Relaxed surfaces of CsTi4S8 (R-3m)

Miller indices refer to the conventional cell with roughly a = 6.9 Å, c = 26.4 Å. A slab's termination, or an adsorbate's site, needn't be the most stable one. Unless it was free, the lattice is the bulk crystal's, which may come from another functional.

A (01-15) slab (3 Cs, 24 S and 12 Ti atoms, net moment 1.6 μB), relaxed in r2SCAN with the first 13 atoms held:
39
Lattice="6.8627 0 0 3.4314 13.1864 0 0 0 27.0061" pbc="T T F"
S 5.153 6.943 12.113
S 8.573 6.943 12.113
Ti 3.431 8.618 12.524
Ti 6.863 8.618 12.524
S 5.153 10.293 12.934
S 8.573 10.293 12.934
S 3.431 4.704 14.081
S 6.863 4.709 14.077
Ti 1.716 6.386 14.485
Ti 5.147 6.386 14.485
Cs 3.431 12.979 14.485
S 3.431 8.063 14.893
S 6.863 8.069 14.889
S 5.147 11.582 8.268
S 8.579 11.582 8.268
S 1.719 1.599 8.736
S 5.143 1.599 8.736
Ti 3.431 0.004 8.935
Ti 6.863 0.02 8.918
S 3.431 9.195 10.136
S 6.863 9.193 10.132
Cs 3.431 4.198 10.475
Ti 5.153 10.802 10.574
Ti 8.572 10.802 10.574
S 3.431 12.562 11.099
S 6.863 12.561 11.128
S 1.732 2.471 15.858
S 5.131 2.471 15.858
Ti 3.431 4.209 16.437
Ti 6.863 4.201 16.419
S 1.711 5.833 16.901
S 5.152 5.833 16.901
Ti 1.72 1.767 18.026
Ti 5.143 1.767 18.026
S 6.863 0.16 18.103
Cs 6.863 8.82 18.104
S 3.431 0.163 18.199
S 3.431 3.367 18.736
S 6.863 3.351 18.737

A (0001) slab (4 Cs, 32 S and 16 Ti atoms), relaxed in r2SCAN:
52
Lattice="6.8627 0 0 0 11.8866 0 0 0 33.7884" pbc="T T F"
Cs 0 0.016 8.531
S 1.733 0.999 11.147
S 5.13 0.999 11.147
S 0 3.945 11.121
S 3.431 3.952 11.118
S 1.716 6.925 11.107
S 5.147 6.925 11.107
S 0 9.888 11.136
S 3.431 9.913 11.124
Ti 1.723 4.957 12.514
Ti 5.139 4.957 12.514
Ti 0 7.882 12.521
Ti 3.431 7.905 12.518
Ti 0 1.992 12.558
Ti 3.431 2.013 12.564
Ti 1.722 10.882 12.563
Ti 5.141 10.882 12.563
S 0 5.94 13.943
S 3.431 5.94 13.943
S 1.71 8.892 13.944
S 5.153 8.892 13.944
S 3.431 0.004 13.964
S 1.718 2.979 13.965
S 5.144 2.979 13.965
S 0 11.878 13.958
Cs 0 3.983 16.903
Cs 3.431 9.885 16.885
S 0 1.978 19.824
S 3.431 1.989 19.83
S 1.721 4.976 19.845
S 5.141 4.976 19.845
S 0 7.928 19.845
S 3.431 7.927 19.845
S 1.713 10.888 19.824
S 5.15 10.888 19.824
Ti 1.71 2.985 21.225
Ti 5.153 2.985 21.225
Ti 0 11.854 21.224
Ti 3.431 11.875 21.231
Ti 0 5.963 21.271
Ti 3.431 5.986 21.267
Ti 1.708 8.911 21.274
Ti 5.155 8.911 21.274
S 1.699 0.982 22.641
S 5.164 0.982 22.641
S 0 3.955 22.664
S 3.431 3.979 22.653
S 1.715 6.943 22.681
S 5.147 6.943 22.681
S 0 9.916 22.671
S 3.431 9.922 22.668
Cs 3.431 1.965 25.257

A (01-12) slab (2 Cs, 16 S and 8 Ti atoms, net moment 2 μB), relaxed in r2SCAN with the first 13 atoms held:
26
Lattice="6.8627 0 0 0 9.5636 0 0 0 25.1284" pbc="T T F"
S 0 2.788 10.885
S 3.431 2.785 10.891
Ti 1.716 1.088 11.207
Ti 5.147 1.088 11.207
S 0 8.955 11.523
S 3.431 8.952 11.529
S 1.722 1.553 13.599
S 5.141 1.553 13.599
Cs 0 4.639 13.912
Ti 0 9.421 13.912
Ti 3.431 9.421 13.912
S 1.722 7.725 14.225
S 5.141 7.725 14.225
S 1.72 3.762 7.786
S 5.143 3.762 7.786
Ti 0 2.422 8.62
Ti 3.431 2.387 8.641
S 1.71 0.659 8.742
S 5.153 0.659 8.742
Cs 3.431 6.886 8.657
S 3.431 0.32 16.244
S 0 0.277 16.385
Ti 1.698 8.115 16.502
Ti 5.165 8.115 16.502
S 0 6.641 17.113
S 3.431 6.978 17.554

A (01-18) slab (4 Cs, 32 S and 16 Ti atoms, net moment 1.3 μB), relaxed in r2SCAN with the first 19 atoms held:
52
Lattice="6.8627 0 0 0 18.0817 0 0 0 28.5881" pbc="T T F"
Ti 1.716 1.227 12.481
Ti 5.147 1.227 12.481
S 1.71 15.158 13.148
S 5.153 15.158 13.148
S 0 2.775 13.243
S 3.431 2.782 13.241
Cs 0 7.663 13.912
Ti 0 16.704 13.912
Ti 3.431 16.704 13.912
S 3.431 12.544 14.583
S 0 12.551 14.581
S 1.71 0.168 14.676
S 5.153 0.168 14.676
Ti 1.716 14.099 15.342
Ti 5.147 14.099 15.342
S 1.722 9.949 16.009
S 5.141 9.949 16.009
S 3.431 15.648 16.104
S 0 15.654 16.102
Cs 0 0.195 8.461
S 3.431 5.117 8.991
S 0 5.159 8.968
Ti 1.703 6.514 10.014
Ti 5.16 6.514 10.014
S 3.431 8.137 10.056
S 1.723 2.351 10.256
S 5.139 2.351 10.256
S 0 8.132 10.346
Ti 0 3.808 11.107
Ti 3.431 3.826 11.082
Cs 3.431 11.212 11.529
S 0 17.753 11.706
S 3.431 17.773 11.692
S 1.733 5.399 11.999
S 5.13 5.399 11.999
Ti 0 11.532 16.775
Ti 3.431 11.529 16.794
Cs 3.431 2.427 16.907
S 0 7.324 17.294
S 3.431 7.334 17.263
S 1.715 13.038 17.543
S 5.148 13.038 17.543
Ti 1.718 8.93 18.192
Ti 5.145 8.93 18.192
S 0 10.395 18.966
S 3.431 10.398 18.974
S 1.719 4.636 19.109
S 5.144 4.636 19.109
Ti 0 6.214 19.28
Ti 3.431 6.236 19.263
S 1.716 7.66 20.266
S 5.147 7.66 20.266

A (10-11) slab (2 Cs, 16 S and 8 Ti atoms, net moment 1.9 μB), relaxed in r2SCAN with the first 9 atoms held:
26
Lattice="6.8627 0 0 -3.4314 8.9268 0 0 0 27.6352" pbc="T T F"
Cs 0 0 12.364
Ti -1.716 4.463 12.364
Ti 1.716 4.463 12.364
S 3.431 3.305 13.643
S 0 3.306 13.65
S -1.71 6.282 13.985
S 1.71 6.282 13.985
Ti 0 5.123 15.261
Ti 3.431 5.123 15.261
S -1.715 4.524 8.024
S 1.715 4.524 8.024
Ti 0 4.048 9.501
Ti 3.431 4.029 9.471
S 1.715 2.705 10.685
S 5.148 2.705 10.685
S 0 5.722 11.076
S 3.431 5.701 11.057
S 1.697 3.804 16.514
S 5.165 3.804 16.514
S 0 6.807 16.991
S 3.431 6.823 17.11
Ti -1.732 5.416 18.138
Ti 1.732 5.416 18.138
Cs 3.431 1.264 18.178
S 3.431 4.614 19.528
S 0 5.049 19.658

A (01-18) slab (4 Cs, 32 S and 16 Ti atoms, net moment 0.5 μB), relaxed in r2SCAN with the first 22 atoms held:
52
Lattice="6.8627 0 0 0 18.0817 0 0 0 27.9196" pbc="T T F"
Ti 0 6.285 11.815
Ti 3.431 6.285 11.815
Cs 0 15.326 11.815
S 0 2.132 12.484
S 3.431 2.126 12.486
S 1.71 7.831 12.579
S 5.153 7.831 12.579
Ti 1.716 3.68 13.246
Ti 5.147 3.68 13.246
S 1.722 17.612 13.912
S 5.141 17.612 13.912
S 0 5.235 14.005
S 3.431 5.229 14.008
Ti 0 1.076 14.676
Ti 3.431 1.076 14.676
Cs 3.431 10.117 14.676
S 0 14.998 15.347
S 3.431 15.004 15.345
S 1.722 2.622 15.44
S 5.141 2.622 15.44
Ti 1.716 16.553 16.107
Ti 5.147 16.553 16.107
S 1.715 10.154 8.32
S 5.147 10.154 8.32
Cs 3.431 2.643 9.162
Ti 0 11.56 9.34
Ti 3.431 11.577 9.325
S 1.711 13.174 9.49
S 5.152 13.174 9.49
S 0 7.388 9.601
S 3.431 7.387 9.605
Ti 1.709 8.853 10.401
Ti 5.154 8.853 10.401
S 1.701 4.75 11.028
S 5.161 4.75 11.028
S 0 10.451 11.332
S 3.431 10.459 11.299
S 1.697 12.411 16.57
S 5.165 12.411 16.57
S 0 0.002 16.874
S 3.431 0.003 16.871
Cs 0 5.098 17.343
Ti 0 13.986 17.535
Ti 3.431 13.984 17.511
S 3.431 9.664 18.249
S 1.721 15.442 18.313
S 5.142 15.442 18.313
S 0 9.648 18.355
Ti 1.713 11.246 18.53
Ti 5.15 11.246 18.53
S 3.431 12.638 19.565
S 0 12.659 19.567

A (02-21) slab (4 Cs, 32 S and 16 Ti atoms, net moment 3.9 μB), relaxed in r2SCAN with the first 21 atoms held:
52
Lattice="6.8627 0 0 -3.4314 17.5208 0 0 0 27.5451" pbc="T T F"
S 1.71 5.393 11.798
S 5.153 5.393 11.798
S 0 14.154 11.788
S 3.431 14.153 11.794
Ti 0 3.876 12.619
Ti 3.431 3.876 12.619
Ti -1.716 12.637 12.619
Ti 1.716 12.637 12.619
S 1.71 2.36 13.44
S 5.153 2.36 13.44
S 0 11.12 13.443
S 3.431 11.119 13.45
Cs 0 16.849 14.095
S 0 5.058 14.74
S 3.431 5.056 14.747
S -1.722 13.817 14.75
S 1.722 13.817 14.75
Ti 1.716 3.54 15.571
Ti 5.147 3.54 15.571
Ti 0 12.301 15.571
Ti 3.431 12.301 15.571
S 0 5.085 8.396
S -1.725 14.075 8.526
S 1.725 14.075 8.526
S 3.431 5.521 8.681
Cs 3.431 17.046 9.164
Ti 1.739 4.333 9.754
Ti 5.123 4.333 9.754
Ti 3.431 13.045 9.774
Ti 0 13.081 9.764
S 3.431 2.697 10.345
S -1.704 11.454 10.417
S 1.704 11.454 10.417
S 0 2.705 10.498
Cs 3.431 8.416 11
S 0 1.91 16.346
S -1.717 10.646 16.299
S 1.717 10.646 16.299
S 3.431 1.925 16.373
Cs 0 7.678 17.468
S 0 13.296 17.742
S 1.718 4.596 17.764
S 5.144 4.596 17.764
S 3.431 13.294 17.784
Ti 0 2.927 18.403
Ti 3.431 2.931 18.444
Ti -1.733 11.635 18.369
Ti 1.733 11.635 18.369
S 3.431 10.505 19.473
S 1.713 1.965 19.627
S 5.149 1.965 19.627
S 0 10.626 19.567

A (11-20) slab (4 Cs, 32 S and 16 Ti atoms, net moment 3.8 μB), relaxed in r2SCAN:
52
Lattice="9.5636 0 0 4.639 10.8184 0 0 0 30.1171" pbc="T T F"
S 10.59 10.206 7.916
S 10.36 5.898 8.038
Ti 10.543 8.074 8.675
S 5.169 2.277 9.689
S 1.77 3.11 9.841
Cs 7.244 5.092 9.791
Ti 5.012 0.019 10.018
S 12.323 7.748 10.021
Ti 11.553 5.369 10.081
S 8.872 8.447 10.142
Ti 3.529 2.719 11.319
S 3.943 5.109 11.438
S 3.183 0.326 11.521
S 11.239 10.513 11.636
S 10.081 5.747 11.788
Ti 10.676 8.132 11.92
S 5.302 2.459 13.211
S 1.916 3.043 13.284
Cs 4.77 10.812 13.284
Ti 4.875 0.076 13.41
Ti 2.374 5.428 13.424
S 12.437 7.825 13.407
S 8.996 8.49 13.461
Ti 3.649 2.773 14.851
S 3.145 0.377 15.023
S 4.132 5.154 15.031
S 10.247 5.786 15.094
S 11.233 10.563 15.086
Ti 10.75 8.182 15.266
Ti 4.836 0.018 16.693
S 5.335 2.416 16.71
S 1.894 3.08 16.656
Ti 2.413 5.485 16.707
Cs 7.232 5.403 16.833
S 9.017 8.452 16.833
S 12.403 7.869 16.906
Ti 3.575 2.723 18.198
S 2.98 0.338 18.329
S 4.138 5.103 18.481
S 10.284 5.736 18.596
S 11.044 10.518 18.679
Ti 10.63 8.129 18.798
S 1.77 3.038 19.975
Ti 9.091 10.778 20.036
S 5.221 2.339 20.096
Ti 2.55 5.429 20.099
S 8.871 8.519 20.276
Cs 4.781 10.501 20.326
S 12.27 7.686 20.428
Ti 3.441 2.665 21.442
S 3.259 0.488 22.079
S 3.488 4.796 22.201

A (11-29) slab (5 Cs, 40 S and 20 Ti atoms, net moment 1.8 μB), relaxed in r2SCAN with the first 19 atoms held:
65
Lattice="11.8866 0 0 -1.9811 13.4808 0 0 0 27.4577" pbc="T T F"
S 4.956 3.591 12.645
Ti 0 5.81 12.621
Ti 5.943 5.81 12.621
S 0.987 8.037 12.589
S 6.93 8.029 12.597
S 10.899 3.582 12.653
Ti 2.972 4.5 13.729
Ti 8.915 4.5 13.729
S 3.969 6.723 13.701
S 9.905 6.722 13.7
Cs 7.924 11.24 13.729
S 1.974 2.277 13.757
S 7.924 2.277 13.757
Ti 0 3.19 14.837
Ti 5.943 3.19 14.837
S 0.987 5.408 14.812
S 6.93 5.417 14.805
S 4.956 0.962 14.868
S 10.899 0.971 14.861
S 1.956 10.861 7.472
S -1.053 8.877 8.343
S 4.877 9.107 8.258
Ti 0.004 10.849 8.632
S 9.993 12.05 9.01
S 1.948 7.487 9.29
S 7.962 7.786 9.34
Ti 2.882 9.568 9.258
Ti 8.976 9.898 9.694
Cs 0.765 1.816 10.334
Ti 5.908 8.678 10.274
S 10.856 6.182 10.423
S 4.996 6.334 10.425
S 7.009 10.842 10.397
Ti -0.009 8.262 10.512
S 1.04 10.61 10.621
S 3.93 9.453 11.438
S 1.995 4.902 11.512
S 7.902 4.905 11.507
Ti 3.042 7.047 11.54
Ti 8.836 7.069 11.584
S 9.968 9.358 11.665
Cs 4.084 13.158 11.833
S -0.046 13.132 15.827
Ti 3.043 1.937 15.88
Ti 8.867 1.958 15.923
S 3.988 4.111 15.949
S 9.909 4.122 15.938
Cs 1.607 8.685 15.955
S 5.982 13.066 16.077
Ti 0.031 0.764 16.948
S 6.889 2.688 17.042
S 1.039 2.847 17.027
S 8.894 11.911 16.957
S 2.888 11.708 17.139
Ti 5.955 0.319 17.221
Ti 0.919 12.664 17.827
S 3.941 1.295 18.133
Cs 7.818 5.713 18.136
S 9.95 1.571 18.178
Ti 7.028 12.972 18.26
S -0.055 10.536 18.588
Ti 9.931 11.736 18.948
S 1.067 0.243 19.161
S 5.034 13.447 19.25
S 7.98 11.764 20.108

A (20-25) slab (4 Cs, 32 S and 16 Ti atoms, net moment 3.9 μB), relaxed in r2SCAN with the first 17 atoms held:
52
Lattice="6.8627 0 0 -3.4314 20.0293 0 0 0 27.2605" pbc="T T F"
Ti 1.716 1.333 12.339
Ti 5.147 1.333 12.339
Ti 0 11.348 12.339
Ti 3.431 11.348 12.339
S 1.722 3.544 13.364
S 5.141 3.544 13.364
S 0 13.553 13.356
S 3.431 13.556 13.362
Cs 0 17.09 13.63
S 0 0.595 13.899
S 3.431 0.598 13.905
S -1.71 10.607 13.896
S 1.71 10.607 13.896
Ti 0 2.803 14.922
Ti 3.431 2.803 14.922
Ti -1.716 12.818 14.922
Ti 1.716 12.818 14.922
Cs 3.431 13.603 8.049
S 3.431 10.201 8.107
S 0 10.468 8.122
S 1.716 0.053 8.156
S 5.147 0.053 8.156
Ti 0 0.072 9.705
Ti 3.431 0.085 9.731
Ti -1.7 10.188 9.703
Ti 1.7 10.188 9.703
S 0 2.142 10.71
S 3.431 2.151 10.722
S -1.718 12.226 10.739
S 1.718 12.226 10.739
S 0 9.167 11.113
S 3.431 9.202 11.171
S -1.719 19.171 11.232
S 1.719 19.171 11.232
Cs 0 5.67 11.258
S 3.431 4.996 15.858
S 0 5.086 15.983
S -1.717 14.977 16.038
S 1.717 14.977 16.038
Cs 3.431 8.489 16.21
S 1.722 2.051 16.536
S 5.14 2.051 16.536
S 0 11.974 16.514
S 3.431 11.989 16.529
Ti 1.681 4.152 17.476
Ti 5.182 4.152 17.476
Ti 0 14.025 17.559
Ti 3.431 14.043 17.566
S 0 3.989 19.041
S 3.431 4.555 18.958
S -1.715 13.978 19.104
S 1.715 13.978 19.104
